Relaxed point defects in BiSc3B4O12 (R32)

Each is one defect in a periodic cell, named by the atoms that it adds and removes. Nearby atoms may have rearranged, and its site needn't be the most stable one. Unless it was free, the lattice is the bulk crystal's, which may come from another functional.

Sc in place of one O atom (B16Bi4O47Sc13, charge +5), loosely relaxed in r2SCAN:
80
Lattice="-4.906 -8.4975 0 4.906 -8.4975 0 0 -5.665 10.5476" pbc="T T T"
Sc -2.677 -4.663 0.02
O 0.302 -10.284 0.669
B -0.147 -11.528 1.048
O 1.931 -8.132 1.085
O 1.707 -5.745 1.188
O -1.468 -11.723 1.29
O -0.89 -7.493 1.279
B 2.512 -6.877 1.316
O -3.014 -6.394 1.292
O -1.139 -4.03 1.277
O 0.792 -12.449 1.4
B -2.225 -7.448 1.531
O 0.892 -2.852 1.535
O -1.053 -15.265 1.602
B -0.483 -2.854 1.563
O 3.68 -10.197 1.918
Sc 1.536 -9.923 2.159
O -2.862 -8.576 2.184
Sc 0.412 -14.153 2.608
Bi -0.029 -5.661 2.628
Sc -2.399 -10.591 2.663
B -3.696 -8.456 3.336
O -0.422 -9.764 3.395
O 2.404 -13.586 3.777
O 2.018 -11.192 3.838
O 0.892 -15.774 3.859
B 2.839 -12.316 3.907
O -4.053 -9.67 3.869
B 0.1 -8.587 3.903
O 1.576 -8.572 3.904
O -0.759 -13.253 3.969
Sc 3.647 -9.825 3.995
B -2.107 -13.126 4.13
O -0.722 -3.477 4.07
O 1.887 -5.644 4.174
O -2.549 -11.806 4.294
O -0.583 -7.47 4.284
Sc 2.397 -15.126 5.262
Sc -4.209 -11.356 5.48
Bi 0.011 -11.448 5.479
Sc 2.006 -7.206 5.519
O 3.917 -10.068 6.04
O -1.045 -15.35 6.278
O 0.896 -13.918 6.278
B -0.468 -14.111 6.422
O 2.04 -16.738 6.49
O 3.508 -14.054 6.584
B 2.612 -10.141 6.588
O -1.219 -12.971 6.716
O -0.859 -9.584 6.673
B -2.233 -9.447 6.695
O 1.964 -8.953 6.741
O -4.282 -12.857 6.78
O 1.973 -11.34 6.756
B -0.053 -5.549 6.762
O -3.013 -10.566 6.899
O 0.657 -6.709 6.904
Sc 2.152 -13.099 7.83
Bi 0.021 -16.848 7.926
Sc 0.325 -8.461 8.027
Sc -2.724 -12.364 8.093
O 1.645 -14.918 8.873
B 2.512 -15.959 9.14
O -1.085 -15.147 9.079
O 0.646 -12.476 9.09
O -1.243 -18.652 9.241
O 3.69 -12.587 9.214
B -0.083 -11.326 9.215
O 0.518 -10.107 9.24
O -1.029 -7.26 9.222
B -0.547 -19.835 9.28
O 1.965 -17.21 9.281
B -2.442 -15.198 9.28
O -1.437 -11.426 9.349
O 0.81 -19.875 9.39
O -3.119 -16.367 9.428
O -3.128 -13.991 9.361
Sc 0.237 -14.074 10.283
Bi 4.719 -14.086 10.495
Sc 2.042 -9.648 10.518

Sc in place of one O atom (B16Bi4O47Sc13, charge -1), loosely relaxed in r2SCAN:
80
Lattice="-4.906 -8.4975 0 4.906 -8.4975 0 0 -5.665 10.5476" pbc="T T T"
Sc -2.664 -12.319 0.05
Sc 0.641 -8.406 0.061
O -0.866 -7.434 1.17
O 2.254 -5.512 1.208
O -1.193 -4.053 1.231
B 0.011 -11.252 1.347
B -2.236 -7.486 1.337
O -3.025 -6.348 1.279
O 0.685 -12.452 1.386
O -1.363 -11.237 1.359
O 0.716 -10.066 1.38
O 2.412 -7.87 1.37
B 3.041 -6.613 1.409
B -0.472 -2.9 1.441
O 0.904 -2.983 1.487
Sc -0.113 -16.824 1.552
O -2.914 -8.653 1.624
O 3.823 -10.197 1.697
Sc 0.433 -14.041 2.656
Sc -2.653 -10.359 2.738
Sc 2.173 -9.547 2.744
Bi 0.026 -5.631 2.656
O 0.678 -15.83 3.864
O 1.995 -13.52 3.93
O -0.885 -13.22 3.924
O 2.053 -11.167 3.918
O -1.179 -9.572 3.873
B -0.501 -8.396 3.904
O 0.87 -8.406 3.877
B -2.244 -13.165 4.026
B 2.718 -12.36 3.959
O 3.531 -8.492 4.022
O -1.135 -7.17 3.96
O -0.804 -3.937 4.028
B -0.001 -17.011 4.088
O -2.837 -11.934 4.095
O -4.225 -9.699 4.063
O 1.878 -5.793 4.07
Sc 2.212 -15.156 5.274
Sc 2.139 -7.457 5.297
Sc -4.468 -11.378 5.366
Bi -0.071 -11.278 5.366
O 2.055 -16.787 6.472
O -1.309 -15.178 6.482
O 0.841 -14.182 6.546
O 3.482 -14.063 6.502
O 3.921 -10.458 6.478
O 1.95 -9.153 6.54
O 0.539 -6.935 6.454
B -0.519 -14.074 6.566
O -4.148 -13.035 6.589
B 2.565 -10.376 6.551
B -2.227 -9.489 6.609
O -1.075 -12.809 6.723
O 1.756 -11.499 6.662
O -2.973 -10.646 6.666
O -0.844 -9.611 6.686
B -0.042 -5.685 6.662
Sc 2.182 -13.156 7.893
Bi -0.249 -16.985 7.988
Sc -2.706 -12.309 7.953
Sc 0.447 -8.444 7.977
O 3.467 -12.092 8.857
O -2.534 -16.39 8.991
O -1.266 -8.202 9.083
O 0.845 -19.886 9.232
B -0.519 -19.701 9.205
B 2.42 -16.185 9.232
B -1.951 -15.153 9.205
O -2.594 -13.961 9.181
O -1.371 -11.23 9.232
O 2.13 -14.83 9.253
O 0.643 -12.515 9.265
B 0.009 -11.288 9.262
O 0.772 -10.136 9.279
O -0.588 -15.189 9.37
O -0.971 -18.421 9.523
O 1.418 -17.118 9.46
Bi 0.072 -6 9.455
Sc 2.166 -18.787 10.51

Sc in place of one O atom (B16Bi4O47Sc13, charge -3), loosely relaxed in r2SCAN:
80
Lattice="-4.906 -8.4975 0 4.906 -8.4975 0 0 -5.665 10.5476" pbc="T T T"
Sc -2.696 -12.317 0.059
Sc 0.644 -8.388 0.098
O -1.046 -7.443 0.879
O -1.337 -3.846 1.063
O 2.708 -7.911 1.178
B -2.351 -7.508 1.223
O -3.172 -6.391 1.219
O 2.309 -5.556 1.168
O 0.628 -12.458 1.345
B -0.013 -11.243 1.343
B 3.178 -6.6 1.329
O -1.386 -11.229 1.357
O 0.696 -10.053 1.383
O 0.857 -2.934 1.387
B -0.531 -2.839 1.438
Sc -0.096 -16.769 1.546
O -2.938 -8.692 1.618
O 3.855 -10.134 1.876
Bi 0.298 -6.264 2.505
Sc 0.433 -14.004 2.665
Sc -2.742 -10.42 2.71
Sc 2.124 -9.435 2.766
O 1.816 -11.21 3.727
O 0.648 -15.812 3.859
O 2.022 -13.544 3.917
O -0.885 -13.149 3.905
B 2.643 -12.305 3.928
O -1.207 -9.761 3.854
B -2.251 -13.203 4.023
O -2.933 -12.021 4.021
B -0.004 -17.006 4.111
O -4.188 -9.665 4.1
B -0.493 -8.623 4.091
O 3.521 -8.519 4.117
O -1.074 -7.388 4.078
O 3.943 -12.174 4.189
O 2.001 -5.9 4.153
O 0.849 -8.811 4.368
Sc 2.27 -15.139 5.235
Sc -4.483 -11.4 5.321
Bi -0.017 -11.24 5.284
Sc 2.167 -7.494 5.418
O 2.032 -16.785 6.457
O -1.245 -15.195 6.533
O 0.876 -14.156 6.517
O 3.497 -14.078 6.526
O 0.592 -6.908 6.544
O -0.871 -18.911 6.579
B -0.489 -14.063 6.583
O -4.136 -13.019 6.568
O 1.854 -11.438 6.623
O -2.885 -10.648 6.599
B -2.186 -9.467 6.572
O -0.799 -9.527 6.627
O -1.062 -12.827 6.744
B 2.676 -10.329 6.664
B -0.022 -5.665 6.733
O 2.128 -9.085 6.808
Sc 2.16 -13.119 7.867
Sc -2.697 -12.275 7.907
Bi -0.181 -16.958 7.958
Sc 0.448 -8.412 8.035
O 3.431 -12.052 8.865
O -1.309 -8.195 8.939
O 0.817 -19.784 9.115
B -0.546 -19.635 9.146
O -2.604 -13.942 9.147
O -2.656 -16.333 9.203
B 2.418 -16.155 9.201
O 2.144 -14.795 9.223
O 0.633 -12.505 9.244
B -0.015 -11.283 9.247
O -1.389 -11.218 9.195
B -1.977 -15.143 9.276
O 0.75 -10.137 9.287
O -0.613 -15.194 9.394
Bi 0.049 -5.847 9.418
O -1.01 -18.363 9.467
O 1.414 -17.064 9.501
Sc 2.145 -18.778 10.516

Sc in place of one O atom (B16Bi4O47Sc13, charge +2, atomic moments summing to 0.8 μB), loosely relaxed in r2SCAN:
80
Lattice="-4.906 -8.4975 0 4.906 -8.4975 0 0 -5.665 10.5476" pbc="T T T"
Sc 2.163 -13.184 0.006
Sc -2.669 -12.328 0.043
Sc 0.504 -8.476 0.018
O -0.942 -7.531 1.163
O 2.276 -5.525 1.197
O -1.232 -4.034 1.227
O 0.639 -12.49 1.303
O -1.383 -11.25 1.343
B -0.016 -11.278 1.307
O 0.716 -10.111 1.324
B -2.305 -7.544 1.324
O -3.059 -6.382 1.313
O 2.423 -7.892 1.38
B 3.009 -6.636 1.421
B -0.472 -2.907 1.418
O -3.047 -8.706 1.55
O 0.895 -3.033 1.489
O 3.856 -10.165 1.617
Sc -0.17 -16.823 1.893
Bi 0.029 -5.641 2.634
Sc 0.445 -13.988 2.666
Sc -2.652 -10.387 2.722
Sc 2.134 -9.578 2.699
O 0.673 -15.834 3.879
O 2.005 -13.528 3.938
O -0.891 -13.206 3.924
B 2.735 -12.372 3.95
O 2.069 -11.18 3.899
O -1.178 -9.583 3.87
O 0.892 -8.455 3.915
B -0.48 -8.415 3.914
B -2.254 -13.152 4.035
O 3.546 -8.485 3.985
O -1.085 -7.172 3.983
O -0.788 -3.967 4.023
O -2.836 -11.919 4.116
O -4.229 -9.692 4.084
O 1.854 -5.777 4.085
B 0.006 -17.011 4.195
Sc 2.254 -15.153 5.256
Bi -0.043 -11.295 5.288
Sc 2.144 -7.446 5.299
Sc -4.466 -11.384 5.357
O 2.084 -16.778 6.469
O -1.254 -15.249 6.474
O 0.86 -14.207 6.534
B -0.508 -14.113 6.536
O 3.983 -10.4 6.506
O 3.497 -14.078 6.572
O -4.17 -13.017 6.642
B 2.625 -10.338 6.568
B -2.214 -9.495 6.596
O 2.006 -9.115 6.573
O 0.585 -6.905 6.605
B -0.029 -5.67 6.598
O -1.066 -12.847 6.663
O 1.816 -11.462 6.659
O -2.993 -10.622 6.667
O -0.838 -9.642 6.696
Sc 2.064 -13.119 7.846
Bi -0.012 -16.963 7.89
Sc -2.607 -12.264 7.895
Sc 0.483 -8.598 7.912
O 3.538 -12.268 9.001
O -2.672 -13.93 9.128
O -0.942 -7.712 9.124
O 0.827 -19.96 9.246
B -0.523 -19.702 9.17
B 2.608 -16.052 9.22
O 2.097 -14.772 9.236
O 0.594 -12.556 9.244
O -1.385 -11.223 9.24
O -1.018 -18.426 9.323
O 1.777 -17.151 9.33
O -2.968 -16.273 9.279
B -2.131 -15.186 9.254
B -0.011 -11.317 9.265
O 0.762 -10.18 9.269
O -0.758 -15.334 9.368
Bi -0.042 -5.581 9.49

Sc in place of one O atom (B16Bi4O47Sc13, charge +4, atomic moments summing to 0.7 μB), loosely relaxed in r2SCAN:
80
Lattice="-4.906 -8.4975 0 4.906 -8.4975 0 0 -5.665 10.5476" pbc="T T T"
Sc -2.632 -4.646 0.042
O 0.557 -10.199 0.905
B -0.018 -11.428 1.091
O 2.062 -7.988 1.106
O -1.38 -11.533 1.151
O 1.74 -5.614 1.223
O 0.778 -12.5 1.326
O -0.817 -7.536 1.285
B 2.596 -6.72 1.29
O -1.054 -4.068 1.304
O -2.851 -6.312 1.398
O 0.933 -2.786 1.407
O -0.966 -15.074 1.464
B -2.155 -7.444 1.542
B -0.437 -2.85 1.514
O 3.753 -10.195 1.889
O -2.866 -8.568 2.09
Sc 1.631 -9.533 2.455
Sc 0.453 -14.09 2.599
Sc -2.391 -10.632 2.647
Bi 0.002 -5.733 2.611
B -3.587 -8.426 3.316
O -0.693 -9.86 3.624
O 0.754 -15.808 3.782
O 0.885 -8.138 3.802
O 2.145 -13.419 3.922
O -0.74 -13.146 3.949
O 2.07 -10.993 3.913
O -3.807 -9.647 3.919
B -0.451 -8.524 3.917
B 2.758 -12.22 3.981
Sc 3.969 -9.853 3.958
B -2.098 -13.156 4.095
O -1.37 -7.561 4.146
O 2.006 -5.752 4.098
O -0.758 -3.569 4.104
O -2.687 -11.91 4.224
Sc 2.17 -15.104 5.301
Sc 2.08 -7.345 5.372
Sc -4.214 -11.493 5.535
Bi 0.017 -11.422 5.463
O -0.904 -18.584 6.063
O -1.094 -15.376 6.392
O 0.81 -13.931 6.434
B -0.55 -14.118 6.531
B 2.659 -10.231 6.48
O 1.895 -9.1 6.522
O 1.918 -16.771 6.551
O 3.477 -14.144 6.57
O -1.312 -12.973 6.719
O 2.08 -11.442 6.701
O -0.94 -9.576 6.663
B -2.313 -9.47 6.714
O 0.621 -6.837 6.672
B -0.079 -5.663 6.694
O -4.289 -12.978 6.827
O -3.062 -10.613 6.931
Bi 0.013 -16.92 7.917
Sc 2.19 -13.124 7.854
Sc 0.359 -8.507 7.924
Sc -2.727 -12.4 8.15
O 1.781 -14.89 8.975
O 0.687 -12.487 9.124
O -1.214 -18.726 9.219
O -2.993 -16.432 9.217
B 2.58 -15.988 9.169
O -0.988 -15.163 9.195
O 3.742 -12.642 9.201
B -0.045 -11.336 9.215
O 0.568 -10.118 9.194
O -0.944 -7.345 9.221
B -0.506 -19.893 9.308
O 1.984 -17.218 9.289
B -2.356 -15.23 9.263
O -1.403 -11.424 9.345
O -3.097 -14.061 9.38
O 0.849 -19.923 9.458
Sc 0.366 -14.112 10.334
Bi 4.725 -14.127 10.527
Sc 2.115 -9.599 10.463

Sc in place of one O atom (B16Bi4O47Sc13, charge -2, atomic moments summing to 0.7 μB), loosely relaxed in r2SCAN:
80
Lattice="-4.906 -8.4975 0 4.906 -8.4975 0 0 -5.665 10.5476" pbc="T T T"
Sc 2.162 -13.173 0.013
Sc -2.72 -12.3 0.073
Sc 0.574 -8.436 0.052
O -1.045 -7.446 0.879
O 2.697 -7.899 1.145
O -1.347 -3.839 1.062
B -2.349 -7.533 1.233
O -3.183 -6.425 1.244
O 2.251 -5.549 1.153
O 0.614 -12.471 1.282
B -0.028 -11.26 1.319
O 0.689 -10.074 1.335
B 3.154 -6.577 1.295
O -1.401 -11.252 1.369
O 0.843 -2.935 1.39
B -0.544 -2.824 1.438
Sc -0.099 -16.684 1.622
O -2.936 -8.719 1.603
O 3.851 -10.111 1.852
Bi 0.322 -6.283 2.497
Sc 0.392 -14.011 2.646
Sc -2.773 -10.42 2.711
Sc 2.116 -9.406 2.731
O 1.796 -11.216 3.681
O 0.643 -15.823 3.865
O 2.011 -13.544 3.891
O -0.884 -13.11 3.913
B 2.633 -12.308 3.891
O -1.199 -9.789 3.872
B -2.253 -13.187 4.041
O -2.945 -12.016 4.032
B -0.011 -17.017 4.127
O -4.191 -9.674 4.133
B -0.486 -8.645 4.112
O 3.51 -8.523 4.115
O -1.068 -7.414 4.098
O 3.926 -12.164 4.171
O 2.017 -5.892 4.181
O 0.849 -8.844 4.416
Sc 2.283 -15.124 5.205
Bi 0.032 -11.261 5.211
Sc -4.501 -11.42 5.314
Sc 2.168 -7.483 5.429
O 2.067 -16.76 6.461
O -1.211 -15.235 6.536
O 0.878 -14.143 6.488
O 3.504 -14.079 6.533
O -0.826 -18.895 6.618
B -0.49 -14.077 6.56
O -4.129 -13.019 6.588
O 1.901 -11.42 6.643
O -2.922 -10.623 6.602
B -2.197 -9.466 6.576
O -1.079 -12.85 6.699
B 2.723 -10.316 6.691
O -0.817 -9.557 6.688
O 0.609 -6.922 6.652
O 2.176 -9.069 6.845
B -0.017 -5.664 6.79
Sc 2.127 -13.118 7.822
Bi -0.037 -16.952 7.896
Sc -2.641 -12.243 7.863
Sc 0.462 -8.568 7.961
O 3.463 -12.16 8.986
O -2.614 -13.892 9.118
O -1.01 -7.819 9.127
O 0.797 -19.873 9.163
B -0.558 -19.645 9.171
B 2.566 -16.089 9.207
O 2.066 -14.802 9.173
O 0.596 -12.553 9.196
B -0.016 -11.318 9.23
O -1.384 -11.201 9.187
O 1.703 -17.159 9.34
O -2.979 -16.216 9.332
B -2.107 -15.148 9.295
O 0.77 -10.188 9.265
O -1.042 -18.36 9.376
O -0.745 -15.333 9.417
Bi -0.019 -5.604 9.4

Sc in place of one O atom (B16Bi4O47Sc13, charge -4, atomic moments summing to 0.8 μB), loosely relaxed in r2SCAN:
80
Lattice="-4.906 -8.4975 0 4.906 -8.4975 0 0 -5.665 10.5476" pbc="T T T"
Sc -2.685 -12.328 0.066
Sc 0.677 -8.326 0.107
O -1.098 -7.556 0.869
O -1.361 -3.833 1.058
O 2.745 -7.894 1.175
O -3.142 -6.376 1.241
O 2.604 -5.476 1.205
O 0.608 -12.453 1.333
O -1.386 -11.177 1.319
B -0.01 -11.224 1.32
B -2.376 -7.53 1.255
O 0.717 -10.05 1.359
B 3.306 -6.617 1.36
O 0.846 -2.932 1.394
B -0.543 -2.846 1.448
Sc -0.104 -16.841 1.586
O -2.98 -8.691 1.693
O 3.827 -10.156 1.906
Bi 0.338 -6.285 2.252
Sc 0.419 -14.01 2.651
Sc -2.73 -10.441 2.715
Sc 2.087 -9.421 2.768
O 1.788 -11.21 3.731
O -1.152 -9.855 3.825
O 0.601 -15.79 3.914
O 2.008 -13.541 3.926
O -0.846 -13.051 3.891
B 2.624 -12.302 3.93
B -2.214 -13.185 4.017
O -2.948 -12.029 4.024
B -0.022 -17.001 4.137
O -4.181 -9.649 4.102
B -0.534 -8.656 4.113
O 3.506 -8.549 4.13
O 2.113 -5.902 4.137
O 3.924 -12.156 4.184
O -1.226 -7.51 4.164
O 0.824 -8.787 4.367
Sc 2.247 -15.151 5.246
Sc -4.491 -11.398 5.315
Bi -0.006 -11.252 5.29
Sc 2.14 -7.472 5.387
O 1.993 -16.786 6.511
O -1.253 -15.217 6.525
O 0.851 -14.149 6.542
O 3.491 -14.081 6.524
O -0.863 -18.886 6.567
B -0.515 -14.073 6.592
O -4.155 -13.009 6.565
O 1.888 -11.444 6.623
O -2.889 -10.651 6.599
B -2.202 -9.462 6.592
O -0.817 -9.508 6.626
O 0.592 -6.895 6.553
O -1.112 -12.849 6.731
B 2.683 -10.317 6.658
B -0.032 -5.659 6.716
O 2.112 -9.084 6.794
Bi -0.167 -16.93 7.95
Sc 2.165 -13.121 7.863
Sc -2.711 -12.279 7.917
Sc 0.449 -8.407 8.04
O 3.429 -12.037 8.868
O -1.31 -8.23 8.941
O 0.812 -19.768 9.115
B -0.553 -19.615 9.139
O -2.61 -13.949 9.139
O -2.653 -16.334 9.209
B 2.432 -16.158 9.208
O 2.191 -14.793 9.231
O 0.621 -12.508 9.166
B -0.015 -11.286 9.246
O -1.394 -11.222 9.205
B -1.968 -15.143 9.266
O 0.754 -10.14 9.289
O -1.015 -18.344 9.448
O -0.605 -15.179 9.36
Bi 0.049 -5.836 9.436
O 1.413 -17.049 9.51
Sc 2.139 -18.774 10.513

B in place of one O atom (B17Bi4O47Sc12, charge +1), loosely relaxed in r2SCAN:
80
Lattice="-4.906 -8.4975 0 4.906 -8.4975 0 0 -5.665 10.5476" pbc="T T T"
Sc -2.67 -12.293 0.006
Bi -4.567 -9.042 0.094
Sc 0.352 -8.45 0.084
B 2.439 -6.862 0.887
O -0.92 -7.269 1.132
O 2.263 -5.527 1.095
O -3.092 -6.288 1.232
O 0.616 -12.487 1.329
O -1.425 -11.253 1.331
B -0.049 -11.277 1.339
O -1.23 -4.14 1.265
O 0.644 -10.088 1.373
B -2.271 -7.383 1.375
O 3.768 -10.246 1.495
O 0.858 -3.082 1.541
B -0.52 -2.989 1.457
O -2.821 -8.569 1.736
O 1.647 -7.679 1.678
Bi 0.184 -5.713 2.575
Sc 0.605 -14.052 2.747
Sc -2.717 -10.328 2.734
Sc 2.218 -9.496 2.678
O 2.036 -11.175 3.843
O -0.815 -13.143 3.851
O -1.183 -9.655 3.922
O 3.536 -8.426 3.923
B 0.007 -16.96 3.974
O 0.705 -15.765 3.954
O 2.058 -13.517 4.004
B -2.177 -13.135 4.026
B 2.771 -12.329 3.963
O -4.238 -9.665 4.034
B -0.449 -8.496 4.003
O -1.02 -7.242 4.014
O -2.79 -11.918 4.116
O 0.906 -8.632 4.112
O 1.989 -5.791 4.106
O -0.775 -3.889 4.056
Bi -0.024 -11.267 5.216
Sc 2.299 -15.21 5.272
Sc -4.426 -11.346 5.32
Sc 2.207 -7.469 5.285
O -0.86 -18.832 6.513
O 2.072 -16.819 6.511
O -1.167 -15.363 6.537
O 0.9 -14.269 6.634
B -0.476 -14.175 6.597
O 3.503 -14.127 6.626
O 1.917 -11.461 6.627
B 2.683 -10.307 6.566
B -2.182 -9.525 6.615
O 2.033 -9.115 6.588
O 0.645 -6.864 6.599
B -0.019 -5.658 6.629
O -4.218 -12.978 6.651
O -1.084 -12.946 6.66
O -2.923 -10.668 6.66
O -0.805 -9.606 6.694
Sc 2.086 -13.072 7.78
Bi 0.02 -16.992 7.851
Sc -2.661 -12.345 7.921
Sc 0.508 -8.531 7.877
O 3.629 -12.407 9.046
O -2.768 -16.388 9.099
B -2.074 -15.205 9.134
O -2.737 -14.012 9.11
O -0.828 -7.488 9.088
O 0.863 -19.825 9.187
B -0.486 -19.742 9.189
O 0.602 -12.517 9.204
B -0.042 -11.287 9.236
O -1.416 -11.216 9.213
O -1.09 -18.53 9.326
O -0.693 -15.264 9.283
O 0.704 -10.128 9.27
O 1.871 -16.849 9.446
B 2.764 -15.827 9.373
O 2.356 -14.452 9.611
B 3.298 -13.296 10.193
Sc 2.151 -18.748 10.525

B in place of one O atom (B17Bi4O47Sc12, charge +3), loosely relaxed in r2SCAN:
80
Lattice="-4.906 -8.4975 0 4.906 -8.4975 0 0 -5.665 10.5476" pbc="T T T"
Sc -2.626 -4.627 0.057
O -1.057 -3.963 1.235
B -0.405 -2.767 1.199
O 0.949 -2.696 1.159
O -1.37 -11.293 1.342
O 3.79 -10.073 1.283
O -0.695 -7.665 1.276
O 1.785 -5.528 1.265
O 0.783 -12.333 1.411
B -0.022 -11.228 1.431
B -2.145 -7.519 1.423
O 0.583 -9.886 1.512
O -2.882 -8.635 1.53
B 2.476 -6.669 1.547
O -2.668 -6.265 1.457
O -1.075 -15.282 1.575
O 1.661 -7.888 1.739
B 0.258 -8.475 2.125
Sc 0.405 -14.157 2.664
Sc -2.735 -10.348 2.659
Sc 2.49 -9.67 2.678
Bi -0.088 -5.432 2.809
B -0.583 -8.519 3.642
O -0.951 -13.134 3.836
O -3.11 -12.081 3.837
B -2.313 -13.207 3.908
O 1.848 -11.119 3.912
O -4.285 -9.697 3.949
O -1.158 -9.731 3.948
B -0.03 -16.984 3.977
O 0.657 -15.796 3.973
O 1.922 -13.503 4.015
B 2.56 -12.301 4.038
O 3.475 -8.487 4.004
O 1.898 -5.907 4.038
O 3.939 -12.265 4.129
O -1.007 -7.324 4.144
Sc 2.231 -15.213 5.293
Sc -4.457 -11.297 5.337
Bi -0.074 -11.346 5.386
Sc 2.343 -7.37 5.406
O 1.859 -9.167 6.316
O -0.901 -18.718 6.503
O 1.983 -16.854 6.526
O 3.579 -14.181 6.546
B 2.631 -10.294 6.483
O -1.031 -15.43 6.584
O -4.201 -12.95 6.621
O 1.963 -11.489 6.637
O -2.921 -10.715 6.639
B -2.217 -9.531 6.631
O 0.761 -6.834 6.624
B 0.048 -5.66 6.595
B -0.395 -14.195 6.673
O 0.965 -14.181 6.659
O -1.113 -13.027 6.751
O -0.852 -9.598 6.756
Sc 2.347 -13.113 7.834
Bi 0.065 -17.081 7.936
Sc 0.512 -8.52 7.868
Sc -2.661 -12.359 7.965
O -2.74 -16.482 9.074
O -2.882 -14.096 9.137
O 0.755 -12.492 9.125
O -0.71 -7.412 9.143
B 2.819 -15.968 9.249
B -2.149 -15.26 9.165
O 3.849 -12.578 9.154
B 0.032 -11.308 9.215
O 0.719 -10.126 9.216
B -0.4 -19.875 9.319
O -0.766 -15.236 9.282
O 2.161 -14.754 9.26
O -1.335 -11.365 9.298
O 0.971 -19.92 9.394
O -1.046 -18.676 9.402
O 2.1 -17.128 9.368
Sc 0.54 -14.126 10.232
Sc -2.656 -18.048 10.534
Bi -4.814 -14.144 10.454

B in place of one O atom (B17Bi4O47Sc12, charge +5), loosely relaxed in r2SCAN:
80
Lattice="-4.906 -8.4975 0 4.906 -8.4975 0 0 -5.665 10.5476" pbc="T T T"
Sc 2.188 -3.863 0
Sc 2.165 -13.055 0.053
O 2.055 -7.922 0.967
O -1.379 -11.313 1.248
O 0.729 -10.219 1.152
O -0.774 -7.496 1.21
B 2.711 -6.731 1.174
O 1.987 -5.563 1.227
B -0.013 -11.384 1.26
B -2.165 -7.46 1.336
O -1.215 -3.866 1.312
O -0.838 -15.292 1.413
O 0.623 -12.581 1.366
O 3.925 -9.977 1.44
O -2.942 -8.587 1.421
O -2.708 -6.208 1.441
B -0.418 -2.74 1.39
O 0.941 -2.919 1.49
Sc 2.119 -9.428 2.305
Bi -0.055 -5.658 2.346
Sc -2.515 -10.259 2.516
Sc 0.489 -14.273 2.583
O -0.963 -9.472 3.657
B -0.304 -8.291 3.819
O 1.112 -8.242 3.756
O -0.804 -13.473 3.865
O 2.117 -13.174 3.889
O 2.674 -10.694 3.901
O 0.828 -15.905 3.991
B -2.073 -13.101 4.012
B 2.896 -12.109 3.972
O -0.961 -7.087 4.048
O -2.321 -11.708 4.087
O 0.318 -18.292 4.191
O -3.164 -13.869 4.391
O -0.656 -3.57 4.352
B 0.908 -17.08 4.62
B 4.03 -10.507 4.643
Sc 2.331 -14.889 5.169
Bi -0.146 -11.326 5.274
Sc -3.865 -12.043 5.402
Sc 1.942 -7.248 5.452
O -3.055 -8.564 5.713
O 3.802 -10.232 6.008
O -1.263 -15.233 6.388
B -0.56 -14.062 6.426
O 0.81 -14.037 6.381
B -2.372 -9.641 6.379
B 2.459 -10.236 6.458
O -1.247 -12.815 6.571
O 1.781 -11.401 6.638
O -1.02 -9.613 6.577
O 1.876 -9.026 6.605
O 3.426 -14.12 6.679
O -3.133 -10.698 6.746
O 0.493 -6.915 6.768
B -0.135 -5.708 6.863
O -4.279 -13.078 7.026
Sc 2.078 -13.066 7.879
Bi -0.099 -16.996 7.977
Sc 0.3 -8.595 8.006
Sc -2.657 -12.337 8.175
O 1.787 -14.856 8.964
B 2.533 -15.993 9.097
O 0.484 -12.579 9.129
O -1.012 -7.481 9.139
O -1.116 -18.559 9.197
O 1.819 -17.198 9.16
O -2.777 -14.016 9.247
O 3.593 -12.456 9.17
B -0.528 -19.838 9.254
O -3.114 -16.364 9.315
O -0.91 -15.478 9.308
B -2.289 -15.28 9.266
B -0.066 -11.333 9.26
O 0.702 -10.203 9.273
O 0.828 -19.946 9.445
O -1.428 -11.212 9.355
Sc 0.376 -14.214 10.362
Bi 4.886 -14.14 10.497

B in place of one O atom (B17Bi4O47Sc12, charge -1), loosely relaxed in r2SCAN:
80
Lattice="-4.906 -8.4975 0 4.906 -8.4975 0 0 -5.665 10.5476" pbc="T T T"
Bi -4.8 -8.634 0.069
B -1.005 -15.063 0.318
B 2.414 -6.575 1.083
O -0.859 -7.5 1.166
O 1.705 -5.4 1.249
O -1.096 -4.002 1.22
B -2.214 -7.473 1.303
O -2.824 -6.25 1.334
B -0.459 -2.795 1.318
O 0.909 -2.737 1.277
O 0.764 -12.467 1.388
O -1.35 -11.337 1.364
B 0.029 -11.31 1.362
O 0.683 -10.102 1.355
O 3.752 -10.102 1.44
O -2.949 -8.628 1.456
O 1.798 -7.731 1.49
Sc 0.467 -14.171 2.542
Bi -0.093 -5.702 2.631
Sc -2.69 -10.327 2.658
Sc 2.193 -9.45 2.665
O -0.936 -13.281 3.729
O 2.009 -11.133 3.846
B 0.003 -16.984 3.938
O 0.707 -15.802 3.892
O 1.953 -13.503 3.918
B -2.292 -13.217 3.89
B 2.676 -12.327 3.934
O -2.915 -11.993 3.915
O -1.15 -9.737 3.863
O 3.532 -8.443 3.938
O -4.24 -9.692 3.963
B -0.488 -8.54 4.01
O 1.831 -5.844 4.049
O 0.879 -8.562 4.06
O -1.156 -7.346 4.089
O -0.862 -3.897 4.065
Sc 2.21 -15.159 5.274
Sc -4.433 -11.368 5.272
Bi 0.006 -11.372 5.27
Sc 2.211 -7.469 5.294
O -2.782 -8.329 6.448
O -0.88 -18.925 6.466
O -1.17 -15.292 6.471
O -2.869 -10.688 6.531
B -2.139 -9.529 6.519
O 0.915 -14.181 6.642
B -0.459 -14.133 6.6
O 3.541 -14.116 6.596
O -4.177 -12.983 6.62
B 2.667 -10.36 6.568
O -0.753 -9.642 6.605
O 2.063 -9.135 6.592
O 0.671 -6.867 6.611
B 0.014 -5.66 6.612
O -1.077 -12.898 6.673
O 1.882 -11.498 6.681
Bi -0.03 -17.08 7.931
Sc 2.26 -13.142 7.941
Sc -2.671 -12.29 7.936
Sc 0.493 -8.524 7.903
O -0.998 -7.791 8.972
O -2.669 -13.941 9.103
O 0.981 -19.741 9.208
O -2.865 -16.329 9.178
B 2.611 -16.039 9.2
B -2.114 -15.179 9.175
O 0.693 -12.54 9.246
B 0.06 -11.313 9.226
O -1.312 -11.232 9.213
O 0.818 -10.168 9.201
O -0.737 -15.331 9.298
O 2.12 -14.755 9.301
O 3.742 -12.432 9.267
O -1.027 -18.451 9.363
O 1.727 -17.095 9.39
B -0.369 -19.709 9.647
Sc -2.64 -17.956 10.547
Sc 0.48 -14.198 10.541
Sc -2.653 -10.278 10.531
